Relaxed surfaces of CdIn2GeN4 (I-42m)

Miller indices refer to the conventional cell with roughly a = 5.0 Å, c = 9.4 Å. A slab's termination, or an adsorbate's site, needn't be the most stable one. Unless it was free, the lattice is the bulk crystal's, which may come from another functional.

A (101) slab (6 Cd, 6 Ge, 12 In and 24 N atoms), relaxed in r2SCAN:
48
Lattice="4.9699 0 0 0 10.5194 0 0 0 27.5207" pbc="T T F"
Cd 0.153 0.662 7.676
N 4.375 2.998 7.785
N 1.263 9.272 7.919
In 0.166 7.525 8.39
In 2.619 2.324 8.616
N 0.955 5.603 8.794
N 3.464 0.42 9.164
Ge 0.037 4.046 9.231
Ge 2.396 9.458 9.385
N 3.441 7.907 9.661
N 1.125 2.705 10.022
In 2.455 6.074 10.257
In 4.965 0.935 10.667
N 3.841 4.485 10.683
N 1.355 9.815 10.935
Cd 4.902 8.148 11.494
Cd 2.497 2.984 11.785
N 1.389 6.499 12.13
N 3.863 1.325 12.457
In 4.941 4.92 12.525
In 2.447 10.234 12.727
N 3.53 8.444 13.249
N 1.014 3.26 13.47
Ge 2.448 6.956 13.602
Ge 4.933 1.779 13.918
N 3.499 5.475 14.051
N 1.045 0.291 14.271
In 4.932 9.021 14.793
In 2.456 3.815 14.996
N 1.378 7.41 15.064
N 3.874 2.237 15.39
Cd 0.012 5.751 15.736
Cd 2.417 0.587 16.027
N 3.84 9.44 16.586
N 1.356 4.25 16.837
In 2.48 7.8 16.854
In 4.94 2.661 17.264
N 3.61 6.03 17.499
N 0.956 0.829 17.86
Ge 4.881 9.797 18.135
Ge 2.522 4.689 18.29
N 0.979 8.315 18.357
N 3.44 3.132 18.727
In 0.134 6.412 18.905
In 2.651 1.21 19.131
N 3.748 9.983 19.602
N 1.89 5.737 19.736
Cd 2.638 8.073 19.845

A (001) slab (3 Cd, 3 Ge, 6 In and 12 N atoms), relaxed in r2SCAN with the first 8 atoms held:
24
Lattice="4.9699 0 0 0 4.9699 0 0 0 27.1937" pbc="T T F"
Ge 0 0 11.826
Cd 2.485 2.485 11.826
N 3.897 1.072 12.919
N 1.072 3.897 12.919
In 2.485 0 14.144
In 0 2.485 14.144
N 1.412 1.412 15.368
N 3.557 3.557 15.368
Cd 0 0 7.134
Ge 2.485 2.485 7.1
N 3.552 1.417 8.267
N 1.417 3.552 8.267
In 2.485 0 9.511
In 0 2.485 9.511
N 1.074 1.074 10.731
N 3.895 3.895 10.731
Cd 0 0 16.47
Ge 2.485 2.485 16.458
N 3.531 1.438 17.58
N 1.438 3.531 17.58
In 2.485 0 18.805
In 0 2.485 18.805
N 0.451 0.451 19.739
N 4.519 4.519 19.739

A (114) slab (6 Cd, 6 Ge, 12 In and 24 N atoms), relaxed in r2SCAN with the first 16 atoms held:
48
Lattice="7.0285 0 0 3.5142 8.4196 0 0 0 25.2638" pbc="T T F"
N 1.998 0.221 11.06
N 5.031 0.221 11.06
In 1.757 2.362 11.115
In 5.271 2.362 11.115
N 3.514 3.237 12.004
Ge 3.514 5.105 12.082
Cd 7.028 5.105 12.082
N 7.028 2.835 12.269
N 5.031 5.707 12.995
N 9.026 5.707 12.995
In 5.271 7.848 13.049
In 8.786 7.848 13.049
N 7.028 0.303 13.939
Cd 3.514 2.171 14.017
Ge 7.028 2.171 14.017
N 7.028 8.321 14.204
In 1.796 0.007 6.742
In 5.232 0.007 6.742
N 2.92 6.349 7.412
N 4.108 6.349 7.412
N 7.028 0.723 8.021
N 3.514 0.106 8.288
Cd 3.514 2.301 8.282
Ge 7.028 2.417 8.487
N 1.567 3.206 8.992
N 5.461 3.206 8.992
In 5.258 5.341 9.21
In 8.799 5.341 9.21
N 7.028 6.157 10.024
Ge 7.028 8.049 10.102
Cd 3.514 8.079 10.152
N 3.514 5.788 10.336
N 1.526 2.772 14.892
N 5.502 2.772 14.892
In 5.277 4.894 14.984
In 8.78 4.894 14.984
N 7.028 5.834 15.88
Ge 7.028 7.733 16.006
N 3.514 5.455 16.07
Cd 3.514 7.715 16.154
N 5.494 8.28 16.798
N 8.563 8.28 16.798
In 1.729 1.923 17.045
In 5.299 1.923 17.045
N 3.514 2.94 17.598
Cd 7.028 4.618 17.652
Ge 3.514 4.708 17.789
N 7.028 2.598 18.065
